Crystal record: Y3NiCu2Al3 (P-62m)

Y3NiCu2Al3 was built from Y3NiZn2Al3 (P-62m; itself a constructed crystal) by replacing Zn by Cu.

How was it computed?
We optimised the atoms and lattice with plane-wave r2SCAN in our DFT code, keeping the symmetry. For comparison we relaxed it with PBEsol (our DFT code).

Computing times, on virtual CPUs of a shared AMD EPYC server
Method | k-points | One run
r2SCAN (our DFT code) | 5×5×7 | 41 s on 1 CPU
PBEsol (our DFT code) | 5×5×7 | 29 s on 1 CPU
r2SCAN+rVV10 (our DFT code) | 5×5×7 | 29 s on 1 CPU
TM (VASP) | 5×5×7 | not given
HSE06 (our DFT code) | 5×5×7 | 96 s on 4 CPUs
HSEsol (our DFT code) | 5×5×7 | 99 s on 4 CPUs
One run is the wall time to compute the 9-atom cell from scratch, at fixed geometry with those k-points, plus any analysis of its bands, orbitals and charges, which differs between methods.

The properties listed below are for a state with no moment on Ni. The resistivity is only the part that phonons cause in a perfect, ordered crystal, by the Boltzmann equation with harmonic phonons and no thermal expansion. In tests, half of 74 compounds measured 1.1 to 2 times r2SCAN's value, or 1.2 to 2.1 times PBEsol's, in part from their defects. A quarter measured more, carbides often several times as much, and a few about a third less than was computed. The mean over directions is the inverse of the mean conductivity, and is near a polycrystal's value.

Where are the atoms?
Hexagonal, P-62m (No. 189), with a = 6.983 Å, c = 3.995 Å
Al 3g (0, 0.7714, 1/2)
Ni 1a (0, 0, 0)
Cu 2d (1/3, 2/3, 1/2)
Y 3f (0, 0.4122, 0)

What does the calculation predict?
Method | Formation energy (eV/atom) | Volume per atom (Å³) | Resistivity from phonons at 300 K (mean over directions), in μΩ cm | Bulk modulus (GPa)
r2SCAN | −0.542 | 18.75 | 35.1 | n/a
PBEsol | −0.520 | 18.28 | 51.0 | 93

It has no band gap in r2SCAN. It has none in HSE06 or HSEsol either.

What is known of its stability?
At 0 K, r2SCAN finds no imaginary vibration in a supercell of 108 atoms.